Relaxed crystal structures

Mg30ZnCrO32 (P4/mmm), relaxed in r2SCAN+U:
{"group": "P4/mmm", "cell": {"a": 8.41, "c": 8.468}, "sites": [["Mg", "1a", 0, 0, 0], ["Mg", "1b", 0, 0, 0.5], ["Mg", "2e", 0, 0.5, 0.5], ["Mg", "2f", 0, 0.5, 0], ["Mg", "4j", 0.25, 0.25, 0], ["Mg", "4k", 0.2496, 0.2496, 0.5], ["Mg", "8s", 0.2502, 0, 0.2497], ["Mg", "8t", 0.2503, 0.5, 0.2474], ["Zn", "1c", 0.5, 0.5, 0], ["Cr", "1d", 0.5, 0.5, 0.5], ["O", "2g", 0, 0, 0.2506], ["O", "2h", 0.5, 0.5, 0.2357], ["O", "4i", 0, 0.5, 0.2516], ["O", "4l", 0.2491, 0, 0], ["O", "4m", 0.2502, 0, 0.5], ["O", "4n", 0.2426, 0.5, 0], ["O", "4o", 0.2506, 0.5, 0.5], ["O", "8r", 0.2503, 0.2503, 0.2503]]}

Lu2CrSbO7 (Imma), relaxed in r2SCAN+U:
{"group": "Imma", "cell": {"a": 7.19, "b": 7.107, "c": 10.057}, "sites": [["Cr", "4a", 0, 0, 0], ["Sb", "4c", 0.25, 0.25, 0.25], ["Lu", "4b", 0, 0, 0.5], ["Lu", "4d", 0.25, 0.25, 0.75], ["O", "4e", 0, 0.25, 0.6221], ["O", "4e", 0, 0.25, 0.3324], ["O", "4e", 0, 0.25, 0.9088], ["O", "16j", 0.2135, 0.4565, 0.1235]]}

Tm2CrSbO7 (Imma), relaxed in r2SCAN+U:
{"group": "Imma", "cell": {"a": 7.189, "b": 7.105, "c": 10.057}, "sites": [["Cr", "4a", 0, 0, 0], ["Sb", "4c", 0.25, 0.25, 0.25], ["Tm", "4b", 0, 0, 0.5], ["Tm", "4d", 0.25, 0.25, 0.75], ["O", "4e", 0, 0.25, 0.6222], ["O", "4e", 0, 0.25, 0.3326], ["O", "4e", 0, 0.25, 0.9087], ["O", "16j", 0.2137, 0.4567, 0.1236]]}

Lu2CrSbO7 (P4122), relaxed in r2SCAN+U:
{"group": "P4_122", "cell": {"a": 7.146, "c": 10.082}, "sites": [["Cr", "4a", 0, 0.2403, 0], ["Sb", "4b", 0.5, 0.2406, 0], ["Lu", "4a", 0, 0.7695, 0], ["Lu", "4b", 0.5, 0.7646, 0], ["O", "4c", 0.252, 0.252, 0.375], ["O", "4c", 0.9671, 0.9671, 0.375], ["O", "4c", 0.5468, 0.5468, 0.375], ["O", "8d", 0.7477, 0.2501, 0.9151], ["O", "8d", 0.9648, 0.4531, 0.1262]]}

Lu2CrTaO7 (P4122), relaxed in r2SCAN+U:
{"group": "P4_122", "cell": {"a": 7.152, "c": 10.091}, "sites": [["Cr", "4a", 0, 0.2383, 0], ["Ta", "4b", 0.5, 0.2356, 0], ["Lu", "4a", 0, 0.7711, 0], ["Lu", "4b", 0.5, 0.7582, 0], ["O", "4c", 0.2523, 0.2523, 0.375], ["O", "4c", 0.9689, 0.9689, 0.375], ["O", "4c", 0.5483, 0.5483, 0.375], ["O", "8d", 0.7487, 0.2467, 0.9152], ["O", "8d", 0.964, 0.4481, 0.1266]]}

Tb2CrTaO7 (P4122), relaxed in r2SCAN+U:
{"group": "P4_122", "cell": {"a": 7.23, "c": 10.211}, "sites": [["Cr", "4a", 0, 0.2389, 0], ["Ta", "4b", 0.5, 0.2361, 0], ["Tb", "4a", 0, 0.7682, 0], ["Tb", "4b", 0.5, 0.7546, 0], ["O", "4c", 0.252, 0.252, 0.375], ["O", "4c", 0.9654, 0.9654, 0.375], ["O", "4c", 0.5485, 0.5485, 0.375], ["O", "8d", 0.7484, 0.248, 0.9185], ["O", "8d", 0.9592, 0.4473, 0.1264]]}

Lu2CrSbO7 (C2/c), relaxed in r2SCAN+U:
{"group": "C2/c", "cell": {"a": 10.096, "b": 10.108, "c": 15.934, "beta": 108.24}, "sites": [["Cr", "4a", 0, 0, 0], ["Cr", "8f", 0.5773, 0.2561, 0.1644], ["Sb", "4d", 0.25, 0.25, 0.5], ["Sb", "8f", 0.8295, 0.5064, 0.1687], ["Lu", "4c", 0.25, 0.25, 0], ["Lu", "4b", 0, 0.5, 0], ["Lu", "8f", 0.8453, 0.99, 0.1635], ["Lu", "8f", 0.0937, 0.2448, 0.17], ["O", "8f", 0.1642, 0.3748, 0.0837], ["O", "8f", 0.4488, 0.3755, 0.0809], ["O", "8f", 0.8715, 0.3778, 0.0856], ["O", "8f", 0.6633, 0.5864, 0.0857], ["O", "8f", 0.6594, 0.1674, 0.079], ["O", "4e", 0, 0.1265, 0.25], ["O", "4e", 0, 0.842, 0.25], ["O", "4e", 0, 0.4216, 0.25], ["O", "8f", 0.2081, 0.6316, 0.2486], ["O", "8f", 0.9037, 0.1273, 0.0572], ["O", "8f", 0.9283, 0.6245, 0.1101], ["O", "8f", 0.7375, 0.3764, 0.2228]]}

Lu9Cr3Sb4O28 (P2), relaxed in r2SCAN+U:
{"group": "P2", "cell": {"a": 7.212, "b": 7.188, "c": 10.163, "beta": 90.08}, "sites": [["Lu", "1a", 0, 0.2403, 0], ["Cr", "1b", 0, 0.7631, 0.5], ["Cr", "2e", 0.7611, -0.0001, 0.2518], ["Sb", "1c", 0.5, 0.2451, 0], ["Sb", "1d", 0.5, 0.7635, 0.5], ["Sb", "2e", 0.7591, 0.5071, 0.2532], ["Lu", "1a", 0, 0.7606, 0], ["Lu", "1b", 0, 0.2347, 0.5], ["Lu", "2e", 0.2284, -0.0021, 0.2555], ["Lu", "1c", 0.5, 0.7696, 0], ["Lu", "1d", 0.5, 0.2378, 0.5], ["Lu", "2e", 0.2356, 0.5049, 0.2548], ["O", "2e", 0.2511, 0.2543, 0.3786], ["O", "2e", 0.2572, 0.7492, 0.1264], ["O", "2e", 0.9655, 0.9704, 0.3782], ["O", "2e", 0.9737, 0.0138, 0.1323], ["O", "2e", 0.5443, 0.5493, 0.3755], ["O", "2e", 0.5639, 0.4563, 0.1191], ["O", "2e", 0.7328, 0.2544, 0.8983], ["O", "2e", 0.74, 0.7518, 0.1709], ["O", "2e", 0.2525, 0.7534, 0.4173], ["O", "2e", 0.2466, 0.2568, 0.6675], ["O", "2e", 0.9691, 0.4765, 0.1321], ["O", "2e", 0.5446, 0.9689, 0.3757], ["O", "2e", 0.0365, 0.5501, 0.6229], ["O", "2e", 0.4326, 0.0397, 0.8839]]}

Tm9Cr3Sb4O28 (P2), relaxed in r2SCAN+U:
{"group": "P2", "cell": {"a": 7.206, "b": 7.191, "c": 10.164, "beta": 90}, "sites": [["Tm", "1a", 0, 0.2403, 0], ["Cr", "1b", 0, 0.7633, 0.5], ["Cr", "2e", 0.7618, -0.0002, 0.2518], ["Sb", "1c", 0.5, 0.2448, 0], ["Sb", "1d", 0.5, 0.7637, 0.5], ["Sb", "2e", 0.7597, 0.5072, 0.2532], ["Tm", "1a", 0, 0.7602, 0], ["Tm", "1b", 0, 0.2357, 0.5], ["Tm", "2e", 0.2299, -0.0021, 0.2554], ["Tm", "1c", 0.5, 0.7685, 0], ["Tm", "1d", 0.5, 0.2386, 0.5], ["Tm", "2e", 0.2371, 0.5048, 0.2546], ["O", "2e", 0.2513, 0.2542, 0.3785], ["O", "2e", 0.257, 0.7491, 0.1265], ["O", "2e", 0.966, 0.9708, 0.3782], ["O", "2e", 0.9749, 0.013, 0.1323], ["O", "2e", 0.5444, 0.549, 0.3756], ["O", "2e", 0.5636, 0.4565, 0.1192], ["O", "2e", 0.7327, 0.2545, 0.898], ["O", "2e", 0.74, 0.7517, 0.1707], ["O", "2e", 0.2527, 0.7533, 0.4171], ["O", "2e", 0.2465, 0.2568, 0.6676], ["O", "2e", 0.9699, 0.4771, 0.1322], ["O", "2e", 0.5447, 0.9689, 0.3758], ["O", "2e", 0.0362, 0.5497, 0.6227], ["O", "2e", 0.4328, 0.0396, 0.8838]]}

Ho13Cr5Sb6O42 (C2/m), relaxed in r2SCAN+U:
{"group": "I2/m", "cell": {"a": 7.181, "b": 21.767, "c": 10.214, "beta": 89.73}, "sites": [["Ho", "2a", 0, 0, 0], ["Cr", "2d", 0.5, 0, 0], ["Sb", "4g", 0, 0.3307, 0], ["Cr", "4h", 0.5, 0.3316, 0], ["Sb", "8j", 0.2437, 0.0872, 0.2481], ["Cr", "4e", 0.25, 0.25, 0.25], ["Ho", "4g", 0, 0.1692, 0], ["Ho", "4h", 0.5, 0.1788, 0], ["Ho", "2b", 0, 0.5, 0], ["Ho", "2c", 0.5, 0.5, 0], ["Ho", "8j", 0.7437, 0.0817, 0.2424], ["Ho", "4f", 0.75, 0.25, 0.25], ["O", "4i", 0.7475, 0, 0.3781], ["O", "4i", 0.7334, 0, 0.1029], ["O", "4i", 0.2486, 0, 0.3251], ["O", "8j", 0.0305, 0.0778, 0.1312], ["O", "8j", 0.4458, 0.0693, 0.1249], ["O", "8j", 0.7522, 0.3329, 0.3751], ["O", "8j", 0.7537, 0.3346, 0.0832], ["O", "8j", 0.2459, 0.3312, 0.3332], ["O", "8j", 0.0426, 0.2634, 0.1243], ["O", "8j", 0.4642, 0.2645, 0.1271], ["O", "8j", 0.0482, 0.4028, 0.122], ["O", "8j", 0.4535, 0.404, 0.1202]]}

Ho13Cr5Sb6O42 (P-1), relaxed in r2SCAN+U:
{"group": "P-1", "cell": {"a": 7.227, "b": 7.22, "c": 16.114, "alpha": 102.66, "beta": 102.81, "gamma": 90.02}, "sites": [["Ho", "1a", 0, 0, 0], ["Cr", "1b", 0, 0, 0.5], ["Cr", "2i", 0.3218, 0.832, 0.167], ["Cr", "2i", 0.1693, 0.6807, 0.3383], ["Sb", "1g", 0, 0.5, 0.5], ["Sb", "1d", 0.5, 0, 0], ["Sb", "2i", 0.3246, 0.3427, 0.1718], ["Sb", "2i", 0.6654, 0.6778, 0.3321], ["Ho", "1c", 0, 0.5, 0], ["Ho", "1f", 0.5, 0, 0.5], ["Ho", "1e", 0.5, 0.5, 0], ["Ho", "1h", 0.5, 0.5, 0.5], ["Ho", "2i", 0.8561, 0.8321, 0.1696], ["Ho", "2i", 0.1672, 0.1479, 0.3378], ["Ho", "2i", 0.8504, 0.3426, 0.1736], ["Ho", "2i", 0.6643, 0.1537, 0.3314], ["O", "2i", 0.7857, 0.5395, 0.085], ["O", "2i", 0.4632, 0.2111, 0.4171], ["O", "2i", 0.0707, 0.8072, 0.0874], ["O", "2i", 0.1766, 0.9267, 0.4209], ["O", "2i", 0.4685, 0.2459, 0.0805], ["O", "2i", 0.753, 0.5071, 0.4139], ["O", "2i", 0.0745, 0.275, 0.0917], ["O", "2i", 0.7522, 0.9215, 0.414], ["O", "2i", 0.4683, 0.8265, 0.0741], ["O", "2i", 0.1737, 0.5095, 0.4229], ["O", "2i", 0.8782, 0.128, 0.2535], ["O", "2i", 0.1649, 0.8431, 0.2545], ["O", "2i", 0.5817, 0.4225, 0.2504], ["O", "2i", 0.58, 0.8396, 0.2487], ["O", "2i", 0.1672, 0.4264, 0.2564], ["O", "2i", 0.7649, 0.0376, 0.0697], ["O", "2i", 0.9699, 0.2252, 0.4446], ["O", "2i", 0.3172, 0.5579, 0.1157], ["O", "2i", 0.4493, 0.6962, 0.3896], ["O", "2i", 0.3578, 0.1161, 0.222], ["O", "2i", 0.8887, 0.6415, 0.2802]]}

Ho13Cr5Sb6O42 (P1), relaxed in r2SCAN+U:
{"group": "P1", "cell": {"a": 7.217, "b": 7.23, "c": 16.12, "alpha": 102.79, "beta": 102.8, "gamma": 90.06}, "sites": [["Ho", "1a", 0.3212, 0.8334, 0.1644], ["Cr", "1a", 0.6829, 0.1639, 0.8356], ["Cr", "1a", -0.0014, -0.0056, -0.0011], ["Cr", "1a", 0.0051, -0.0036, 0.5038], ["Cr", "1a", 0.1676, 0.6781, 0.3388], ["Cr", "1a", 0.8379, 0.3177, 0.6657], ["Sb", "1a", 0.0043, 0.4962, 0.5017], ["Sb", "1a", 0.5069, -0.0048, -0.0023], ["Sb", "1a", 0.3286, 0.3331, 0.1697], ["Sb", "1a", 0.6796, 0.6606, 0.8298], ["Sb", "1a", 0.673, 0.6748, 0.3357], ["Sb", "1a", 0.3399, 0.3197, 0.6697], ["Ho", "1a", -0.0017, 0.4931, -0.0012], ["Ho", "1a", 0.5048, -0.0055, 0.5022], ["Ho", "1a", 0.5038, 0.4915, -0.0022], ["Ho", "1a", 0.5041, 0.4943, 0.503], ["Ho", "1a", 0.8425, 0.8338, 0.1635], ["Ho", "1a", 0.1494, 0.1623, 0.837], ["Ho", "1a", 0.1657, 0.1427, 0.3419], ["Ho", "1a", 0.8392, 0.8507, 0.6655], ["Ho", "1a", 0.853, 0.3375, 0.1724], ["Ho", "1a", 0.1557, 0.6593, 0.8306], ["Ho", "1a", 0.672, 0.1536, 0.3367], ["Ho", "1a", 0.3433, 0.8461, 0.6715], ["O", "1a", 0.7902, 0.5303, 0.0843], ["O", "1a", 0.2114, 0.458, 0.9153], ["O", "1a", 0.4651, 0.2055, 0.4208], ["O", "1a", 0.5435, 0.7843, 0.5854], ["O", "1a", 0.049, 0.8092, 0.075], ["O", "1a", 0.9301, 0.1718, 0.9198], ["O", "1a", 0.1798, 0.9217, 0.4244], ["O", "1a", 0.8314, 0.0709, 0.5844], ["O", "1a", 0.4983, 0.2287, 0.0898], ["O", "1a", 0.5073, 0.7495, 0.91], ["O", "1a", 0.753, 0.4993, 0.4163], ["O", "1a", 0.2521, 0.4866, 0.5858], ["O", "1a", 0.0854, 0.2302, 0.0905], ["O", "1a", 0.9231, 0.7502, 0.9105], ["O", "1a", 0.7568, 0.9174, 0.4202], ["O", "1a", 0.2535, 0.0748, 0.5886], ["O", "1a", 0.5163, 0.8159, 0.0741], ["O", "1a", 0.5083, 0.1701, 0.9205], ["O", "1a", 0.175, 0.5011, 0.4218], ["O", "1a", 0.8331, 0.4865, 0.5801], ["O", "1a", 0.8761, 0.1284, 0.2525], ["O", "1a", 0.1306, 0.8721, 0.7511], ["O", "1a", 0.1425, 0.8472, 0.2567], ["O", "1a", 0.8451, 0.1577, 0.7517], ["O", "1a", 0.5805, 0.4345, 0.2472], ["O", "1a", 0.4266, 0.5741, 0.7487], ["O", "1a", 0.6037, 0.8428, 0.255], ["O", "1a", 0.4295, 0.1602, 0.7524], ["O", "1a", 0.1644, 0.4403, 0.2471], ["O", "1a", 0.8407, 0.5727, 0.7476], ["O", "1a", 0.7785, 0.0363, 0.0536], ["O", "1a", 0.23, 0.9616, 0.9461], ["O", "1a", 0.9727, 0.2204, 0.447], ["O", "1a", 0.0351, 0.7705, 0.5578], ["O", "1a", 0.3054, 0.5281, 0.1005], ["O", "1a", 0.6991, 0.4445, 0.8882], ["O", "1a", 0.4515, 0.6959, 0.3898], ["O", "1a", 0.5573, 0.3009, 0.6126], ["O", "1a", 0.3712, 0.1342, 0.2361], ["O", "1a", 0.643, 0.8839, 0.7775], ["O", "1a", 0.8933, 0.6273, 0.2846], ["O", "1a", 0.1184, 0.3572, 0.7228]]}
